Relaxed structures from a DFT study of the fcc Cu(111) / Ta-terminated CuAl2-type Ta2Si(110) junction

They can include metastable forms and reference structures, such as a clean host or a free molecule. Learned potentials proposed many of the starting structures, and made any amorphous part.

The stack (Cu18Si6Ta10), relaxed in r2SCAN under constraints:
34
Lattice="5.0477 0 0 -2.5302 4.3751 0 0 0 34" pbc="T T F"
Cu 0.007 1.463 6.5
Cu 2.53 1.463 6.5
Cu -1.258 3.651 6.5
Cu 1.265 3.651 6.5
Cu 1.268 0.733 8.566
Cu 3.792 0.733 8.566
Cu 0.003 2.921 8.566
Cu 2.527 2.921 8.566
Cu -1.254 2.185 10.621
Cu 1.254 2.182 10.604
Cu -0.007 4.349 10.622
Cu 2.523 4.362 10.653
Cu 2.517 1.443 12.576
Cu 0.001 1.454 12.697
Cu 1.252 3.636 12.708
Cu -1.273 3.629 12.848
Cu 3.637 0.844 14.629
Cu 1.435 2.083 14.633
Ta -1.252 3.651 15.601
Si 0.013 1.463 16.393
Si 1.272 3.651 16.377
Ta 2.536 1.464 17.201
Ta 0.01 2.935 18.572
Ta -2.516 4.364 18.572
Ta 2.536 1.463 19.996
Si 0.012 1.462 20.766
Si -1.253 3.65 20.772
Ta 1.27 3.65 21.535
Ta 1.299 0.747 22.961
Ta 3.771 2.177 22.961
Ta 1.27 3.65 24.388
Si 0.011 1.462 25.139
Si -1.254 3.65 25.139
Ta 2.535 1.462 25.891

The stack (Cu18Si6Ta10), relaxed in r2SCAN under constraints:
34
Lattice="5.0477 0 0 -2.5302 4.3751 0 0 0 34" pbc="T T F"
Cu 0.007 1.463 6.5
Cu 2.53 1.463 6.5
Cu -1.258 3.651 6.5
Cu 1.265 3.651 6.5
Cu 1.268 0.733 8.566
Cu 3.792 0.733 8.566
Cu 0.003 2.921 8.566
Cu 2.527 2.921 8.566
Cu 5.027 0.012 10.635
Cu -1.245 2.184 10.606
Cu 0.004 4.351 10.603
Cu 1.268 2.178 10.66
Cu 2.633 1.374 12.613
Cu -1.326 3.66 12.602
Cu 0.034 1.448 12.823
Cu 1.28 3.616 12.797
Cu 1.728 1.98 14.675
Cu -0.38 3.174 14.672
Ta 4.454 0.393 15.54
Si 1.931 0.39 16.388
Si 3.192 2.581 16.4
Ta 0.668 2.579 17.221
Ta 3.193 1.107 18.578
Ta -1.859 4.052 18.58
Ta 0.667 2.579 20.005
Si 4.455 0.392 20.779
Si 3.19 2.579 20.774
Ta 1.931 0.391 21.543
Ta -0.57 1.864 22.969
Ta 1.903 3.294 22.969
Ta 1.931 0.391 24.396
Si 4.455 0.391 25.147
Si 3.19 2.579 25.147
Ta 0.666 2.579 25.899

The stack (Cu18Si6Ta10), relaxed in r2SCAN under constraints:
34
Lattice="5.0477 0 0 -2.5302 4.3751 0 0 0 34" pbc="T T F"
Cu 0.007 1.463 6.5
Cu 2.53 1.463 6.5
Cu -1.258 3.651 6.5
Cu 1.265 3.651 6.5
Cu 1.268 0.733 8.566
Cu 3.792 0.733 8.566
Cu 0.003 2.921 8.566
Cu 2.527 2.921 8.566
Cu 0.014 0.007 10.62
Cu 1.264 2.169 10.622
Cu -0.012 4.372 10.603
Cu -1.257 2.178 10.654
Cu 1.257 3.643 12.576
Cu 2.519 1.428 12.707
Cu -1.287 3.636 12.697
Cu 0.002 1.464 12.851
Cu 2.327 2.958 14.629
Cu 0.128 4.191 14.633
Ta -0.031 1.386 15.601
Si 2.493 1.386 16.377
Si -1.297 3.573 16.394
Ta 1.226 3.572 17.202
Ta 1.231 0.671 18.573
Ta 3.753 2.1 18.573
Ta 1.227 3.573 19.997
Si -0.032 1.386 20.773
Si -1.297 3.573 20.767
Ta 2.492 1.386 21.536
Ta -0.009 2.858 22.962
Ta 2.463 4.288 22.962
Ta 2.492 1.386 24.389
Si -0.032 1.386 25.14
Si -1.297 3.573 25.14
Ta 1.227 3.573 25.892

The stack (Cu18Si6Ta10), relaxed in r2SCAN under constraints:
34
Lattice="5.0477 0 0 -2.5302 4.3751 0 0 0 34" pbc="T T F"
Cu 0.007 1.463 6.5
Cu 2.53 1.463 6.5
Cu -1.258 3.651 6.5
Cu 1.265 3.651 6.5
Cu 1.268 0.733 8.566
Cu 3.792 0.733 8.566
Cu 0.003 2.921 8.566
Cu 2.527 2.921 8.566
Cu -1.25 2.181 10.605
Cu 1.254 2.192 10.623
Cu -0.001 4.353 10.622
Cu 2.519 4.364 10.657
Cu 2.527 1.445 12.576
Cu 0.021 1.443 12.705
Cu -1.257 3.61 12.707
Cu 1.261 3.641 12.855
Cu 1.459 0.757 14.632
Cu 3.641 2.011 14.636
Ta 1.281 3.567 15.61
Si 0.024 1.378 16.383
Si -1.242 3.567 16.38
Ta 2.548 1.378 17.191
Ta 0.041 2.849 18.565
Ta 2.521 4.279 18.564
Ta 2.545 1.376 19.987
Si 0.021 1.375 20.751
Si -1.244 3.563 20.755
Ta 1.28 3.562 21.514
Ta 1.309 0.66 22.941
Ta 3.781 2.09 22.941
Ta 1.28 3.562 24.367
Si 0.021 1.375 25.119
Si -1.244 3.562 25.119
Ta 2.545 1.375 25.87

The stack (Cu19Si6Ta10), relaxed in r2SCAN under constraints:
35
Lattice="5.0477 0 0 -2.5302 4.3751 0 0 0 34" pbc="T T F"
Cu 0.007 1.463 6.5
Cu 2.53 1.463 6.5
Cu -1.258 3.651 6.5
Cu 1.265 3.651 6.5
Cu 1.268 0.733 8.566
Cu 3.792 0.733 8.566
Cu 0.003 2.921 8.566
Cu 2.527 2.921 8.566
Cu 1.275 2.175 10.596
Cu -2.514 4.368 10.595
Cu 2.507 0.011 10.652
Cu 3.773 2.196 10.664
Cu 0.038 1.424 12.602
Cu 1.296 3.615 12.565
Cu 2.524 1.459 12.842
Cu -1.274 3.629 12.848
Cu 4.016 0.541 14.582
Cu 0.281 2.79 14.573
Cu 1.455 0.612 15.012
Ta 3.074 2.61 16.122
Si 4.388 0.421 16.836
Si 0.577 2.582 16.824
Ta 1.852 0.413 17.723
Ta -0.68 1.884 19.025
Ta 1.845 3.313 19.019
Ta 1.846 0.409 20.473
Si 4.369 0.407 21.227
Si 3.104 2.597 21.235
Ta 0.581 2.594 21.999
Ta 3.082 1.121 23.425
Ta -1.921 4.066 23.425
Ta 0.581 2.594 24.851
Si 4.37 0.406 25.603
Si 3.104 2.594 25.603
Ta 1.846 0.406 26.355

The stack (Cu20Si6Ta10), relaxed in r2SCAN under constraints:
36
Lattice="5.0477 0 0 -2.5302 4.3751 0 0 0 34" pbc="T T F"
Cu 0.007 1.463 6.5
Cu 2.53 1.463 6.5
Cu -1.258 3.651 6.5
Cu 1.265 3.651 6.5
Cu 1.268 0.733 8.566
Cu 3.792 0.733 8.566
Cu 0.003 2.921 8.566
Cu 2.527 2.921 8.566
Cu 1.263 2.172 10.625
Cu 3.784 2.18 10.647
Cu -2.52 4.374 10.601
Cu -0.009 4.373 10.624
Cu 1.279 3.644 12.615
Cu 0.011 1.417 12.697
Cu 2.501 1.43 12.739
Cu -1.283 3.654 12.693
Cu 0.053 2.939 14.56
Cu 3.794 0.709 14.749
Cu 2.515 2.918 14.742
Cu 1.251 0.713 15.319
Ta -0.944 2.373 16.787
Si 2.86 0.186 17.154
Si 1.588 2.384 17.15
Ta 0.331 0.19 18.089
Ta 2.856 1.652 19.422
Ta 0.301 3.09 19.418
Ta 0.319 0.182 20.867
Si 2.843 0.182 21.618
Si 1.578 2.37 21.621
Ta -0.946 2.37 22.389
Ta 1.556 0.897 23.816
Ta 1.601 3.842 23.816
Ta -0.946 2.37 25.242
Si 2.843 0.182 25.994
Si 1.578 2.37 25.994
Ta 0.319 0.182 26.745

One of the parted halves (Cu20), relaxed in r2SCAN with the first 8 atoms held:
20
Lattice="5.0477 0 0 -2.5302 4.3751 0 0 0 34" pbc="T T F"
Cu 0.007 1.463 6.5
Cu 2.53 1.463 6.5
Cu -1.258 3.651 6.5
Cu 1.265 3.651 6.5
Cu 1.268 0.733 8.566
Cu 3.792 0.733 8.566
Cu 0.003 2.921 8.566
Cu 2.527 2.921 8.566
Cu -1.26 2.184 10.628
Cu 1.264 2.185 10.628
Cu -2.525 4.372 10.628
Cu -0.001 4.372 10.628
Cu 0.001 1.448 12.689
Cu 2.524 1.448 12.69
Cu -1.263 3.635 12.69
Cu 1.26 3.636 12.69
Cu 1.263 0.724 14.737
Cu 3.787 0.723 14.738
Cu -0.002 2.911 14.737
Cu 2.521 2.911 14.738

One of the parted halves (Si6Ta10), relaxed in r2SCAN with the first 7 atoms held:
16
Lattice="5.0477 0 0 -2.5302 4.3751 0 0 0 34" pbc="T T F"
Ta 1.28 3.562 21.514
Ta 1.309 0.66 22.941
Ta 3.781 2.09 22.941
Ta 1.28 3.562 24.367
Si 0.021 1.375 25.119
Si -1.244 3.562 25.119
Ta 2.545 1.375 25.87
Ta 1.281 3.56 16.001
Si 0.022 1.372 16.202
Si -1.243 3.56 16.207
Ta 2.546 1.373 17.218
Ta 0.037 2.843 18.519
Ta 2.523 4.28 18.519
Ta 2.545 1.374 19.978
Si 0.021 1.374 20.733
Si -1.244 3.562 20.735
